Relaxed structures from a DFT study of these cases:
- bulk polar (Pca21) Hf0.5Zr0.5O2; ordered alloy, stress-free
- bulk fcc Rh; stress-free
- a shorted capacitor of polar (Pca21) Hf0.5Zr0.5O2 (001) between Rh(110) electrodes; 8 cation planes thick, ordered alloy, fcc Rh strained to fit the film, abrupt single-domain model

They can include metastable forms, forms that only their symmetry keeps from distorting, and reference structures, such as a clean host or a free molecule. Many lattices were held, and may come from another functional. Learned potentials proposed many of the starting structures, and made any amorphous part.

A periodic stack of film and electrode (24 Hf, 95 O, 56 Rh and 24 Zr atoms), relaxed in r2SCAN+rVV10 with its third lattice vector free:
199
Lattice="5.2453 0 0 0.0046 15.1053 0 -1.8224 0.0649 30.5167" pbc="T T T"
Hf 5.082 14.976 0.049
O 3.333 10.981 0.443
O 3.357 5.913 0.502
O 3.329 0.933 0.642
O 0.716 1.628 0.586
O 0.736 6.553 0.613
O 0.731 11.672 0.615
O 4.001 8.568 0.969
O 4.022 3.549 1.142
O 1.381 3.993 1.134
O 1.377 9.001 1.157
O 4.017 13.638 1.282
O 1.368 14.084 1.293
Hf 0.18 2.616 2.427
Zr 2.793 4.981 2.407
Hf 0.152 7.644 2.386
Zr 2.78 10.028 2.369
Hf 0.198 12.69 2.506
Zr 2.817 15.071 2.521
O 4.601 0.909 3.146
O 1.937 1.675 3.122
O 4.546 5.959 3.1
O 1.915 6.691 3.064
O 4.576 10.956 3.057
O 1.97 11.722 3.104
O 3.847 8.626 3.592
O 3.866 3.594 3.666
O 1.222 4.012 3.669
O 1.209 9.026 3.651
O 3.902 13.65 3.753
O 1.255 14.066 3.76
Hf -0.173 4.958 4.946
Zr 2.45 7.656 4.929
Hf -0.164 9.985 4.928
Zr 2.456 2.635 4.978
Zr 2.47 12.694 5.015
Hf -0.151 15.026 5.012
O 3.303 0.886 5.612
O 3.305 5.927 5.59
O 0.683 6.674 5.609
O 3.317 10.946 5.59
O 0.669 11.708 5.613
O 0.686 1.647 5.652
O 4.024 3.589 6.211
O 1.374 4.012 6.211
O 4.028 8.611 6.169
O 1.381 9.036 6.187
O 4.024 13.656 6.257
O 1.38 14.067 6.258
Hf 0.177 2.642 7.493
Zr 2.799 4.979 7.488
Hf 0.177 7.667 7.463
Zr 2.801 9.999 7.474
Hf 0.179 12.699 7.507
Zr 2.803 15.049 7.521
O 1.952 1.685 8.13
O 4.58 5.949 8.137
O 1.948 6.713 8.109
O 4.581 10.972 8.138
O 1.963 11.743 8.106
O 4.586 0.911 8.151
O 3.879 3.593 8.742
O 1.236 4.018 8.745
O 3.88 8.618 8.718
O 1.234 9.043 8.725
O 3.888 13.658 8.761
O 1.241 14.076 8.763
Zr 2.454 2.629 10.025
Hf -0.171 4.961 10.009
Zr 2.456 7.657 10.007
Hf -0.167 9.986 9.997
Zr 2.462 12.693 10.024
Hf -0.162 15.031 10.024
O 3.285 0.866 10.619
O 0.662 1.668 10.649
O 3.29 5.906 10.621
O 0.664 6.698 10.641
O 3.298 10.938 10.617
O 0.666 11.726 10.636
O 4.014 3.581 11.276
O 1.366 4.017 11.276
O 4.017 8.611 11.258
O 1.373 9.047 11.261
O 4.019 13.646 11.28
O 1.373 14.078 11.278
Hf 0.183 2.632 12.529
Zr 2.802 4.977 12.54
Hf 0.189 7.671 12.512
Zr 2.81 10.021 12.526
Hf 0.191 12.68 12.519
Zr 2.812 15.04 12.534
O -0.622 0.852 13.091
O 1.999 1.723 13.078
O -0.621 5.904 13.109
O 1.99 6.759 13.082
O -0.614 10.916 13.103
O 2.005 11.797 13.081
O 3.904 3.568 13.809
O 1.256 4.025 13.813
O 3.903 8.6 13.8
O 1.26 9.071 13.804
O 3.913 13.614 13.808
O 1.259 14.086 13.806
Zr 2.462 2.588 15.021
Hf -0.175 4.999 15.015
Zr 2.428 7.681 15.033
Hf -0.2 9.953 15.033
Hf -0.198 14.998 15.014
Zr 2.431 12.733 15.051
O 3.207 0.761 15.44
O 0.565 1.727 15.435
O 3.196 5.841 15.439
O 0.585 6.81 15.492
O 3.236 10.904 15.451
O 0.609 11.772 15.472
O 3.951 3.544 16.35
O 1.297 4.073 16.355
O 3.919 8.563 16.38
O 1.299 9.078 16.376
O 3.95 13.637 16.377
O 1.268 14.156 16.378
Hf 0.211 2.537 17.321
Zr 2.822 5.036 17.391
Zr 2.778 10.146 17.442
Hf 0.166 12.567 17.407
Hf 0.189 7.665 17.527
O 2.088 1.83 17.594
O -0.56 5.805 17.642
Zr 2.807 15.038 17.564
O 2.117 12.063 17.742
O -0.629 0.8 17.842
O 2.006 6.827 17.835
O -0.513 10.693 17.771
Rh -0.657 9.514 19.579
Rh 1.955 13.214 19.58
Rh -0.737 1.89 19.711
Rh 1.918 1.958 19.685
Rh -0.698 5.766 19.723
Rh 1.896 5.823 19.742
Rh 1.914 9.473 19.786
Rh -0.706 13.287 19.758
Rh 3.21 3.841 20.914
Rh 0.587 3.858 20.928
Rh 0.59 7.676 21.037
Rh 3.236 7.668 21.014
Rh 0.616 11.377 20.989
Rh 3.239 11.382 20.992
Rh 0.605 15.126 20.959
Rh 3.207 15.113 20.99
Rh -0.715 1.949 22.315
Rh 1.901 1.957 22.268
Rh -0.719 5.736 22.295
Rh 1.91 5.741 22.34
Rh 1.91 13.254 22.301
Rh -0.707 9.53 22.35
Rh -0.704 13.272 22.413
Rh 1.923 9.508 22.472
Rh 3.224 3.852 23.645
Rh 0.602 0.075 23.68
Rh 3.219 0.076 23.686
Rh 0.599 3.839 23.653
Rh 0.599 7.593 23.736
Rh 3.235 7.593 23.732
Rh 0.605 11.403 23.729
Rh 3.229 11.4 23.732
Rh -0.714 1.951 25.014
Rh 1.906 1.951 25.015
Rh 1.919 13.338 25.035
Rh -0.707 5.729 25.06
Rh 1.915 5.736 25.067
Rh 1.916 9.449 25.09
Rh -0.711 9.458 25.069
Rh -0.701 13.315 25.069
Rh 0.597 3.822 26.308
Rh 3.218 3.849 26.305
Rh 0.607 11.37 26.39
Rh 3.211 11.403 26.392
Rh 0.593 0.172 26.482
Rh 3.217 0.184 26.5
Rh 0.61 7.515 26.594
Rh 3.218 7.528 26.552
Rh -0.718 9.56 27.641
Rh -0.719 13.237 27.615
Rh 1.92 13.25 27.584
Rh -0.726 2.097 27.772
Rh 1.93 2.108 27.795
Rh -0.701 5.55 27.822
Rh 1.885 5.571 27.813
Rh 1.888 9.551 27.77
O -0.743 3.788 29.086
O 1.889 3.841 29.086
O -0.976 8.635 29.35
O 1.936 14.01 29.372
O -0.689 14.064 29.378
Zr 0.644 2.711 30.408
Hf 3.259 4.888 30.379
Zr 0.516 7.635 30.376
Hf 3.291 10.067 30.449
Zr 0.649 12.904 30.493
